Relaxed structures from a DFT study of these cases:
- an O vacancy with added NH near the interface of amorphous Al2O3 on amorphous InGaZnO4
- an O vacancy near the interface of amorphous Al2O3 on amorphous InGaZnO4

They can include metastable forms and reference structures, such as a clean host or a free molecule. Learned potentials proposed many of the starting structures, and made any amorphous part.

A periodic cell (Al52Ga20HIn20NO157Zn20, charge +2), relaxed in r2SCAN:
271
Lattice="11 0 0 0 11 0 0 0 25.6374" pbc="T T T"
N 5.406 6.915 0.045
Ga 8.296 3.745 0.297
O 0.243 9.927 0.251
O 7.527 9.411 0.359
In 2.483 3.852 0.492
Zn 6.886 0.239 0.596
Zn 3.609 0.475 0.668
Ga 5.481 5.098 0.918
O 8.879 5.356 1.071
In 10.89 6.103 1.128
In 3.446 7.442 1.09
O 1.312 7.702 1.111
In 9.415 9.076 1.145
O 5.872 3.209 1.16
O 3.685 5.292 1.414
O 3.353 9.705 1.534
O 3.125 2.153 1.613
O 9.051 2.644 1.572
O 0.443 0.96 1.739
Zn 10.947 2.853 1.666
Zn 1.489 9.666 1.812
O 5.631 0.299 2.106
O 0.846 4.447 2.194
Ga 5.764 2.053 2.55
O 9.723 7.491 2.582
O 8.892 10.52 2.629
O 6.245 5.713 2.657
H 5.716 6.6 2.751
Zn 8.38 5.929 2.936
O 4.599 7.666 2.953
Ga 10.481 0.288 3.14
In 4.474 9.839 3.326
Ga 2.916 1.952 3.412
Zn 8.815 2.895 3.468
O 0.514 9.703 3.519
O 1.298 6.71 3.672
O 7.134 2.002 3.795
O 4.637 2.688 3.886
Ga 1.419 4.841 3.933
Ga 10.938 7.909 3.941
Zn 5.074 4.745 4.019
O 3.043 0.263 4.064
O 9.17 4.612 4.176
Zn 3.182 7.051 4.204
O 1.698 2.925 4.331
O 10.018 1.502 4.429
In 7.793 0.081 4.455
O 6.187 9.74 4.498
O 3.266 5.122 4.565
Zn 1.808 10.084 4.997
O 7.994 6.972 5.126
O 3.201 8.743 5.11
In 6.262 7.97 5.421
Ga 5.778 2.391 5.489
O 6.218 4.219 5.512
Zn 0.118 2.75 5.605
O 10.858 8 5.748
O 0.818 4.756 5.797
O 9.033 10.126 5.842
In 8.286 5.001 5.975
O 6.882 1.091 6.17
In 2.793 3.872 6.279
O 4.935 6.714 6.281
O 4.189 2.192 6.545
Zn 0.382 6.363 6.703
In 8.987 8.206 6.745
O 1.054 10.605 6.737
In 10.009 0.418 7.138
Zn 2.806 0.796 7.085
O 1.498 2.399 7.146
O 9.751 2.531 7.114
In 3.712 8.181 7.077
Zn 5.626 5.235 7.439
O 9.513 6.189 7.407
O 4.22 10.274 7.369
O 6.951 8.678 7.505
O 1.769 7.496 7.683
In 6.393 10.815 7.728
O 7.444 4.413 7.804
Ga 0.9 9.141 7.873
O 3.934 4.389 7.961
O 8.384 0.295 8.509
In 8.033 2.514 8.518
Ga 4.358 2.645 8.543
O 10.176 8.898 8.49
O 6.02 1.845 8.693
In 0.25 3.046 8.754
Zn 8.578 5.489 9.038
O 3.333 1.07 9.109
O 4.19 8.245 9.149
O 10.899 0.957 9.242
O 5.891 6.037 9.284
Ga 3.909 10.14 9.298
O 1.958 9.658 9.357
O 9.459 3.808 9.64
In 6.311 8.089 9.56
Zn 2.199 7.569 9.713
O 5.767 10.295 9.813
Zn 1.604 0.474 9.981
O 1.636 3.893 10.01
O 8.271 7.114 10.147
Ga 9.963 7.938 10.119
O 4.477 3.384 10.374
Ga 4.669 5.243 10.387
O 0.426 6.917 10.428
In 9.343 0.212 10.488
Zn 6.027 1.293 10.578
O 7.923 1.758 10.666
O 3.162 6.341 10.822
Ga 2.825 2.993 11.181
O 9.739 9.356 11.303
O 2.079 1.379 11.574
In 1.179 5.317 11.637
In 9.132 3.07 11.71
O 3.423 9.351 11.77
O 5.402 5.885 12.039
Zn 7.457 6.395 11.973
Ga 4.239 7.48 11.983
O 5.922 8.42 12.02
O 5.188 1.179 12.262
O 10.962 3.649 12.308
O 10.073 1.002 12.409
Zn 5.041 10.277 12.416
O 8.115 4.692 12.453
O 2.783 4.157 12.58
Ga 0.858 1.253 12.915
Ga 9.806 8.943 13.121
O 8.318 7.774 13.252
Ga 2.291 9.123 13.259
Zn 4.322 4.832 13.444
O 0.547 8.289 13.401
O 3.229 7.378 13.489
O 0.539 5.627 13.648
Ga 5.966 2.008 13.671
O 7.834 2.208 13.724
Ga 6.705 8.447 13.822
O 1.51 10.764 13.798
O 5.877 3.811 13.995
Al 0.029 4.004 14.107
Al 7.719 4.112 14.075
O 6.28 10.21 14.081
O 0.71 2.345 14.353
Al 0.631 7.011 14.645
O 9.514 10.012 14.585
In 9.326 1.126 14.795
O 9.387 3.84 14.872
O 7.426 5.62 15.057
O 3.102 9.275 15.062
O 5.702 7.633 15.24
O 4.102 5.712 15.31
Al 3.619 7.541 15.304
O 5.334 1.469 15.365
Al 1.912 10.481 15.54
O 10.199 7.296 15.618
O 1.96 6.798 15.737
Al 6.194 10.955 15.683
O 3.038 3.396 15.75
Al 5.788 5.743 15.839
O 0.662 4.261 15.98
Al 2.436 5.057 16.041
Al 8.639 6.533 16.026
Al 1.362 2.515 16.059
Al 9.813 9.037 16.094
O 7.837 0.353 16.226
O 2.219 1.005 16.271
O 8.15 8.287 16.318
O 0.479 9.71 16.321
Al 4.578 2.788 16.365
O 10.488 1.9 16.537
Al 9.765 3.601 16.687
O 5.707 4.141 16.763
O 5.523 9.783 16.8
Al 6.492 8.245 16.933
O 8.919 5.198 17.198
O 8.041 2.87 17.252
O 3.935 7.693 17.273
O 6.62 6.417 17.385
Al 7.241 4.392 17.616
O 2.733 10.211 17.723
Al 7.887 1.207 17.773
O 2.497 5.218 17.817
Al 4.173 9.336 17.834
O 4.266 1.972 17.889
O 1.526 2.605 18.029
Al 0.994 9.625 18.025
Al 2.62 1.081 18.107
Al 2.698 6.892 18.296
O 10.321 3.562 18.493
O 1.352 7.99 18.532
O 10.152 9.133 18.458
O 6.461 0.595 18.629
Al 10.866 1.82 18.619
Al 1.168 4.319 18.663
O 6.724 8.535 18.709
O 0.84 0.22 18.817
O 9.296 0.868 18.77
O 0.142 5.777 18.925
Al 7.2 6.83 19.146
Al 9.456 5.092 19.189
Al 10.688 7.483 19.24
O 7.448 4.795 19.333
O 8.941 6.879 19.304
Al 5.088 1.583 19.433
O 4.539 9.391 19.63
Al 9.481 10.331 19.61
Al 6.37 10.025 19.755
O 3.304 0.956 19.869
O 3.438 6.768 19.909
O 1.938 4.242 20.348
O 0.455 1.941 20.427
O 5.921 2.888 20.438
O 5.942 6.446 20.362
O 7.988 10.195 20.462
Al 0.977 0.214 20.692
Al 4.824 7.814 20.703
Al 6.159 4.689 20.772
O 5.553 0.421 20.854
O 9.74 4.75 20.92
O 2.1 9.759 20.876
Al 3.752 10.557 20.895
O 0.068 7.533 20.98
O 10.447 10.377 21.047
Al 2.938 5.535 21.068
Al 1.305 3.009 21.472
O 6.17 8.837 21.459
Al 6.589 1.727 21.765
O 4.388 4.739 21.785
Al 0.013 5.821 21.768
Al 1.624 8.18 21.771
O 1.76 6.296 22.134
O 3.644 8.079 22.059
Al 7.592 9.656 22.087
O 8.247 2.397 22.217
O 7.178 4.912 22.292
Al 8.88 4.212 22.374
O 1 0.488 22.509
O 2.693 2.481 22.53
O 0.392 3.968 22.609
O 3.847 10.916 22.714
Al 10.593 10.275 22.841
Al 4.128 3.412 22.939
O 7.024 0.162 22.954
O 9.037 9.124 22.971
O 5.582 2.408 23.086
O 9.773 5.963 23.076
Al 2.464 0.852 23.302
O 0.706 8.864 23.265
Al 5.365 10.913 23.637
Al 9.303 7.511 23.718
Al 4.094 8.074 23.715
Al 8.682 1.711 23.827
Al 6.662 5.738 23.753
O 7.588 7.202 24.11
O 10.001 0.551 24.157
O 9.3 3.54 24.198
O 5.062 6.557 24.182
O 5.399 9.211 24.195
Al 0.084 3.924 24.307
O 4.1 3.571 24.709
O 2.748 8.121 24.765
O 2.154 0.521 24.964
Al 5.74 2.635 24.971
O 6.701 4.482 24.996
Al 0.971 8.419 25.013
O 5.166 0.846 25.126
Al 6.583 8.267 25.116
O 7.496 1.903 25.151
O 0.964 5.14 25.199
O 10.205 7.69 25.236
O 0.598 2.58 25.345
Al 0.448 0.742 25.497

A periodic cell (Al52Ga20HIn20NO157Zn20, charge +1, net moment 1 μB), relaxed in r2SCAN:
271
Lattice="11 0 0 0 11 0 0 0 25.6374" pbc="T T T"
O 7.625 9.508 0.179
Ga 8.312 3.723 0.309
O 0.296 9.911 0.253
In 2.58 3.924 0.509
Zn 6.941 0.246 0.674
Zn 3.572 0.515 0.679
N 5.794 7.23 0.774
Ga 5.703 5.275 1.102
O 8.99 5.303 1.074
In 3.596 7.492 1.077
O 1.415 7.704 1.129
In 9.427 9.083 1.071
O 5.884 3.228 1.196
In 10.968 6.129 1.154
O 3.84 5.351 1.35
O 3.11 2.176 1.647
O 9.073 2.644 1.632
O 3.368 9.794 1.615
Zn 10.978 2.876 1.653
H 6.086 7.574 1.684
O 0.409 0.958 1.761
Zn 1.491 9.624 1.85
O 0.929 4.453 2.182
O 5.851 0.279 2.351
O 9.655 7.509 2.537
O 8.826 10.553 2.535
Ga 5.829 2.103 2.591
O 6.418 5.53 2.932
Zn 8.459 5.76 2.928
Ga 10.401 0.283 3.133
O 4.348 7.676 3.141
Ga 2.871 2 3.443
Zn 8.874 2.833 3.542
O 0.429 9.697 3.506
In 4.317 9.866 3.501
O 1.085 6.696 3.704
O 7.165 2.075 3.877
O 4.62 2.674 3.906
Zn 4.992 4.681 3.994
Ga 1.35 4.849 3.97
Ga 10.753 7.945 3.972
O 2.945 0.342 4.179
O 9.351 4.537 4.249
In 7.442 10.911 4.212
Zn 2.893 7.109 4.287
O 1.653 2.981 4.359
In 6.063 7.309 4.409
O 10.108 1.435 4.541
O 6.077 9.382 4.469
O 3.215 5.174 4.587
Zn 1.629 10.159 5.032
O 7.955 6.902 5.101
O 2.997 8.817 5.155
Ga 5.733 2.39 5.523
O 6.17 4.218 5.591
O 8.797 10.075 5.611
Zn 0.136 2.884 5.653
O 10.692 8.086 5.771
O 0.84 4.865 5.888
O 6.632 0.889 6.013
In 8.336 4.983 5.979
O 5.054 6.787 6.19
In 2.788 4.025 6.381
O 4.137 2.31 6.585
In 9.801 0.516 6.667
Zn 0.325 6.5 6.736
In 8.733 8.233 6.686
O 0.876 10.727 6.736
In 3.889 8.275 6.979
Zn 2.747 0.885 7.081
O 9.714 2.627 7.059
O 1.497 2.503 7.178
O 4.176 10.367 7.35
Zn 5.671 5.334 7.371
O 9.456 6.239 7.413
O 1.788 7.632 7.608
In 6.394 10.807 7.74
O 7.443 4.436 7.809
O 7.024 8.785 7.818
Ga 0.828 9.238 7.857
O 3.992 4.492 8.052
O 8.449 0.399 8.338
In 8.066 2.545 8.539
Ga 4.374 2.681 8.541
O 10.123 8.918 8.487
O 6.049 1.883 8.644
In 0.237 3.061 8.779
Zn 8.552 5.52 9.038
O 3.306 1.146 9.105
O 4.196 8.299 9.104
O 5.909 6.078 9.247
O 1.936 9.727 9.335
Ga 3.867 10.196 9.253
O 10.925 1.095 9.438
Zn 2.221 7.597 9.593
O 9.441 3.831 9.655
In 6.307 8.132 9.665
O 5.67 10.401 9.88
Zn 1.617 0.51 10.04
O 1.666 3.909 10.011
Ga 9.965 7.928 10.069
O 8.296 7.075 10.214
In 9.352 0.151 10.348
Ga 4.631 5.251 10.268
O 4.505 3.382 10.383
O 0.453 6.934 10.377
Zn 6.01 1.345 10.56
O 7.947 1.68 10.65
O 3.158 6.372 10.754
Ga 2.843 2.995 11.183
O 9.739 9.356 11.274
O 2.143 1.381 11.645
In 1.179 5.342 11.593
In 9.157 2.987 11.718
O 3.403 9.342 11.783
Ga 4.216 7.486 11.94
O 5.402 5.884 11.96
Zn 7.494 6.337 11.961
O 5.913 8.428 11.962
O 5.177 1.214 12.259
O 10.965 3.67 12.277
Zn 5.04 10.305 12.324
O 8.117 4.625 12.431
O 10.075 1.008 12.526
O 2.818 4.216 12.546
Ga 0.887 1.233 12.956
Ga 9.808 8.92 13.079
O 8.308 7.758 13.223
Ga 2.298 9.117 13.276
Zn 4.359 4.879 13.403
O 0.555 8.273 13.384
O 3.263 7.351 13.48
O 0.58 5.619 13.626
Ga 5.943 2.025 13.674
O 7.806 2.201 13.736
Ga 6.698 8.443 13.781
O 1.506 10.742 13.85
O 5.878 3.835 13.994
O 6.267 10.2 14.045
Al 0.066 4.002 14.081
Al 7.741 4.087 14.068
O 0.874 2.424 14.315
Al 0.655 6.994 14.628
O 9.512 9.967 14.552
In 9.315 1.084 14.748
O 9.423 3.819 14.838
O 7.456 5.598 15.043
O 3.111 9.245 15.065
O 5.733 7.619 15.22
O 4.13 5.699 15.312
Al 3.648 7.52 15.299
O 5.34 1.461 15.368
O 10.213 7.261 15.59
Al 1.935 10.449 15.592
O 1.983 6.783 15.723
Al 6.196 10.935 15.656
O 3.068 3.393 15.78
Al 5.82 5.717 15.832
Al 1.398 2.508 16.05
O 0.678 4.26 16.002
Al 2.458 5.049 16.047
Al 8.654 6.507 16.032
Al 9.831 9.003 16.033
O 7.843 0.321 16.2
O 2.247 0.994 16.281
O 8.188 8.266 16.329
O 0.471 9.683 16.346
Al 4.598 2.772 16.389
O 10.517 1.878 16.463
Al 9.799 3.575 16.659
O 5.74 4.12 16.766
O 5.539 9.761 16.784
Al 6.523 8.234 16.93
O 8.07 2.828 17.229
O 8.939 5.165 17.186
O 3.964 7.673 17.271
O 6.654 6.406 17.37
Al 7.278 4.347 17.616
O 2.738 10.173 17.694
Al 7.907 1.164 17.757
O 2.514 5.211 17.823
Al 4.196 9.319 17.836
O 4.295 1.949 17.906
O 1.541 2.587 18.029
Al 2.64 1.058 18.122
Al 0.995 9.596 18.057
Al 2.737 6.878 18.307
O 10.33 3.529 18.48
O 1.376 7.954 18.537
O 10.194 9.107 18.543
O 6.491 0.553 18.629
Al 10.891 1.798 18.63
Al 1.175 4.301 18.645
O 9.327 0.83 18.747
O 6.763 8.518 18.706
O 0.875 0.214 18.817
O 0.139 5.75 18.917
Al 7.217 6.804 19.147
Al 9.463 5.051 19.215
O 7.482 4.759 19.327
O 8.961 6.846 19.329
Al 10.706 7.454 19.253
Al 5.123 1.539 19.45
O 4.562 9.361 19.622
Al 9.491 10.317 19.645
Al 6.394 9.988 19.78
O 3.338 0.915 19.872
O 3.469 6.743 19.917
O 1.911 4.237 20.336
O 5.96 6.406 20.347
O 0.461 1.929 20.433
O 5.985 2.828 20.443
O 8.005 10.197 20.501
Al 0.994 0.209 20.705
Al 4.852 7.783 20.722
Al 6.166 4.643 20.788
O 5.573 0.376 20.861
O 9.777 4.703 20.942
O 2.098 9.768 20.852
Al 3.778 10.513 20.93
Al 2.971 5.484 21.043
O 0.13 7.483 20.991
O 10.468 10.368 21.07
O 6.21 8.799 21.441
Al 1.322 2.995 21.476
O 4.396 4.613 21.67
Al 6.607 1.677 21.802
Al 0.064 5.763 21.813
Al 1.693 8.194 21.78
O 3.631 8.198 22.012
O 1.823 6.289 22.125
Al 7.605 9.628 22.126
O 8.273 2.35 22.236
O 7.196 4.866 22.299
Al 8.874 4.187 22.391
O 1.016 0.486 22.52
O 2.714 2.461 22.501
O 0.467 3.983 22.634
O 3.881 10.939 22.747
Al 4.157 3.38 22.929
Al 10.622 10.255 22.864
O 7.013 0.126 22.99
O 9.079 9.086 22.973
O 5.619 2.395 23.122
O 9.81 5.945 23.085
Al 2.483 0.857 23.309
O 0.777 8.865 23.27
Al 4.168 7.937 23.649
Al 6.606 5.751 23.728
Al 5.37 10.87 23.726
O 5.067 6.479 23.755
Al 9.314 7.473 23.752
Al 8.709 1.707 23.856
O 10.017 0.529 24.179
O 9.332 3.532 24.191
O 7.616 7.167 24.155
O 5.396 9.159 24.209
Al 0.117 3.925 24.33
O 4.077 3.481 24.695
O 2.84 8.079 24.763
O 2.161 0.53 24.97
Al 5.739 2.666 25.025
Al 1.06 8.404 25.016
O 6.71 4.561 25.077
Al 6.605 8.252 25.134
O 5.211 0.825 25.229
O 7.522 1.946 25.177
O 1.017 5.14 25.209
O 10.288 7.668 25.23
O 0.592 2.571 25.358
Al 0.456 0.739 25.518

A periodic cell (Al52Ga20HIn20NO157Zn20), relaxed in r2SCAN:
271
Lattice="11 0 0 0 11 0 0 0 25.6374" pbc="T T T"
O 7.651 9.526 0.104
O 0.283 9.904 0.214
Ga 8.141 3.662 0.349
In 2.678 4.011 0.491
Zn 6.905 0.225 0.641
Zn 3.563 0.596 0.656
N 5.84 7.341 0.778
In 3.683 7.526 1.044
In 9.423 9.075 1.021
Ga 5.982 5.399 1.15
O 1.507 7.785 1.126
O 5.986 3.242 1.18
O 8.055 5.322 1.174
O 3.994 5.39 1.274
In 0.14 6.237 1.303
O 3.072 2.246 1.649
O 9.206 2.804 1.611
Zn 0.11 2.866 1.6
O 3.375 9.892 1.593
O 0.423 0.929 1.723
H 6.165 7.742 1.654
Zn 1.505 9.717 1.827
O 0.904 4.487 2.24
O 5.867 0.298 2.354
O 9.675 7.451 2.482
O 8.817 10.543 2.475
Ga 5.868 2.134 2.585
Zn 8.352 5.776 3.045
Ga 10.378 0.285 3.085
O 6.283 5.649 3.094
O 4.267 7.75 3.124
Ga 2.862 2.031 3.45
Zn 8.913 2.887 3.507
O 0.401 9.7 3.482
In 4.27 9.9 3.495
O 1.026 6.71 3.655
O 7.228 2.086 3.829
O 4.625 2.665 3.893
Zn 4.926 4.685 4.038
Ga 1.313 4.869 4.031
Ga 10.708 7.973 3.973
In 7.388 10.92 4.136
O 2.888 0.362 4.166
O 9.34 4.574 4.293
Zn 2.838 7.145 4.251
O 1.648 3.003 4.391
In 5.98 7.338 4.434
O 10.131 1.452 4.485
O 6.019 9.405 4.479
O 3.16 5.214 4.616
Zn 1.58 10.184 5.04
O 7.919 6.915 5.079
O 2.921 8.826 5.171
Ga 5.688 2.412 5.546
O 8.767 10.06 5.498
O 6.142 4.208 5.604
Zn 0.122 2.925 5.68
O 10.644 8.1 5.768
O 6.559 0.877 5.941
O 0.816 4.903 5.925
In 8.262 4.989 6.009
O 5.008 6.816 6.219
In 2.767 4.05 6.423
In 9.751 0.549 6.507
O 4.103 2.32 6.603
In 8.673 8.244 6.644
O 0.808 10.744 6.738
Zn 0.266 6.529 6.779
O 9.689 2.632 7.023
In 3.809 8.285 6.986
Zn 2.712 0.917 7.116
O 1.467 2.518 7.197
O 4.114 10.389 7.34
Zn 5.632 5.366 7.419
O 9.403 6.296 7.436
O 1.705 7.676 7.646
In 6.322 10.814 7.678
O 7.42 4.436 7.844
O 7.019 8.811 7.82
Ga 0.786 9.299 7.915
O 3.967 4.496 8.07
O 8.406 0.411 8.16
In 8.064 2.549 8.53
O 6.047 1.875 8.643
Ga 4.377 2.701 8.577
O 10.081 9.031 8.611
In 0.228 3.042 8.82
O 3.296 1.163 9.135
Zn 8.537 5.507 9.069
O 4.16 8.323 9.091
O 5.9 6.106 9.293
Ga 3.848 10.218 9.255
O 1.918 9.759 9.366
O 10.916 1.095 9.516
Zn 2.22 7.606 9.62
O 9.431 3.796 9.663
In 6.281 8.14 9.669
O 5.674 10.392 9.829
O 1.687 3.881 10.019
In 9.319 10.932 10.019
Zn 1.609 0.517 10.122
Ga 9.963 7.895 10.136
O 8.295 7.067 10.24
O 4.53 3.401 10.403
Ga 4.667 5.27 10.352
O 0.46 6.911 10.385
Zn 6.081 1.274 10.559
O 8.034 1.518 10.593
O 3.176 6.392 10.779
Ga 2.871 2.989 11.209
O 9.749 9.365 11.299
In 1.197 5.314 11.603
O 2.169 1.381 11.703
In 9.181 2.842 11.737
O 3.387 9.357 11.81
O 5.422 5.917 12.025
Zn 7.512 6.276 11.978
Ga 4.219 7.499 11.971
O 5.896 8.471 11.958
O 5.198 1.216 12.241
O 10.955 3.663 12.261
O 8.114 4.534 12.389
Zn 5.009 10.317 12.377
O 2.83 4.219 12.547
O 10.11 1.045 12.739
Ga 0.928 1.252 13.039
Ga 9.802 8.939 13.103
O 8.31 7.747 13.214
Ga 2.295 9.12 13.312
Zn 4.349 4.881 13.435
O 0.553 8.276 13.401
O 3.255 7.358 13.503
O 0.588 5.61 13.639
Ga 5.929 2.03 13.679
O 7.786 2.175 13.742
Ga 6.7 8.436 13.763
O 1.536 10.745 13.907
O 5.875 3.833 14.018
Al 7.752 4.055 14.049
Al 0.069 3.988 14.052
O 6.261 10.192 14.051
O 0.989 2.5 14.335
Al 0.662 6.987 14.637
O 9.502 9.937 14.595
In 9.316 1.069 14.775
O 9.442 3.789 14.83
O 7.478 5.581 15.021
O 3.139 9.242 15.095
O 5.747 7.608 15.212
O 4.137 5.701 15.335
Al 3.658 7.513 15.316
O 5.326 1.448 15.369
O 10.223 7.242 15.603
Al 1.968 10.442 15.644
O 1.987 6.782 15.738
Al 6.195 10.929 15.656
O 3.085 3.406 15.821
Al 5.84 5.692 15.814
Al 8.659 6.493 16.03
Al 1.421 2.522 16.076
O 0.677 4.267 16.075
Al 2.463 5.054 16.075
Al 9.848 8.979 16.065
O 7.837 0.31 16.206
O 2.265 1.003 16.305
O 8.2 8.247 16.343
Al 4.61 2.765 16.402
O 0.489 9.668 16.364
O 10.548 1.872 16.471
Al 9.835 3.577 16.655
O 5.76 4.105 16.767
O 5.544 9.751 16.781
Al 6.528 8.22 16.918
O 8.088 2.807 17.221
O 8.943 5.147 17.174
O 3.975 7.663 17.285
O 6.667 6.392 17.353
Al 7.301 4.324 17.604
O 2.743 10.166 17.689
Al 7.909 1.152 17.759
O 2.538 5.211 17.849
Al 4.203 9.312 17.833
O 4.308 1.943 17.919
Al 2.65 1.058 18.138
O 1.553 2.586 18.059
Al 1.003 9.586 18.076
Al 2.748 6.876 18.328
O 10.327 3.514 18.491
O 10.197 9.091 18.538
O 6.496 0.534 18.63
Al 10.893 1.792 18.627
Al 1.168 4.31 18.632
O 1.39 7.95 18.556
O 9.331 0.813 18.743
O 6.767 8.506 18.695
O 0.878 0.21 18.823
O 0.129 5.75 18.867
Al 7.224 6.794 19.128
Al 9.476 5.043 19.217
O 7.496 4.735 19.314
O 8.959 6.832 19.335
Al 10.711 7.436 19.264
Al 5.129 1.508 19.457
O 4.567 9.344 19.614
Al 9.491 10.3 19.637
Al 6.399 9.968 19.778
O 3.355 0.883 19.873
O 3.467 6.739 19.942
O 1.88 4.263 20.349
O 5.952 6.384 20.305
O 0.447 1.922 20.442
O 6.002 2.805 20.431
O 8.009 10.18 20.496
Al 0.977 0.205 20.711
Al 6.186 4.626 20.747
Al 4.864 7.768 20.711
O 2.069 9.761 20.835
O 5.587 0.347 20.864
O 9.818 4.697 20.945
Al 3.764 10.464 20.936
O 0.136 7.464 20.991
Al 2.972 5.479 21.067
O 10.452 10.362 21.071
O 6.233 8.766 21.427
Al 1.292 3.01 21.473
O 4.407 4.59 21.661
Al 6.641 1.657 21.78
Al 0.1 5.773 21.813
Al 1.679 8.174 21.76
O 3.64 8.27 21.973
Al 7.613 9.613 22.124
O 8.283 2.372 22.242
O 7.219 4.892 22.229
O 1.861 6.295 22.17
O 2.697 2.432 22.443
Al 8.889 4.216 22.395
O 1.002 0.459 22.527
O 0.492 3.994 22.672
O 3.87 10.941 22.74
Al 4.148 3.322 22.875
Al 10.612 10.236 22.86
O 7.046 0.13 22.968
O 9.08 9.064 22.99
O 5.589 2.306 23.087
O 9.838 5.929 23.091
Al 2.472 0.854 23.292
O 0.765 8.845 23.267
Al 4.184 8.022 23.608
Al 6.576 5.74 23.659
O 5.09 6.572 23.695
Al 5.383 10.949 23.691
Al 9.333 7.446 23.766
Al 8.729 1.737 23.86
O 7.631 7.125 24.142
O 10.013 0.532 24.168
O 9.314 3.56 24.217
O 5.426 9.223 24.166
Al 0.093 3.949 24.36
O 4.023 3.412 24.638
O 2.871 8.12 24.739
O 6.575 4.442 24.861
O 2.157 0.519 24.952
Al 5.729 2.715 24.984
Al 1.097 8.423 25.003
Al 6.621 8.266 25.063
O 5.214 0.857 25.229
O 7.536 1.92 25.183
O 0.606 2.562 25.315
O 0.971 5.151 25.305
O 10.313 7.607 25.268
Al 0.447 0.737 25.468
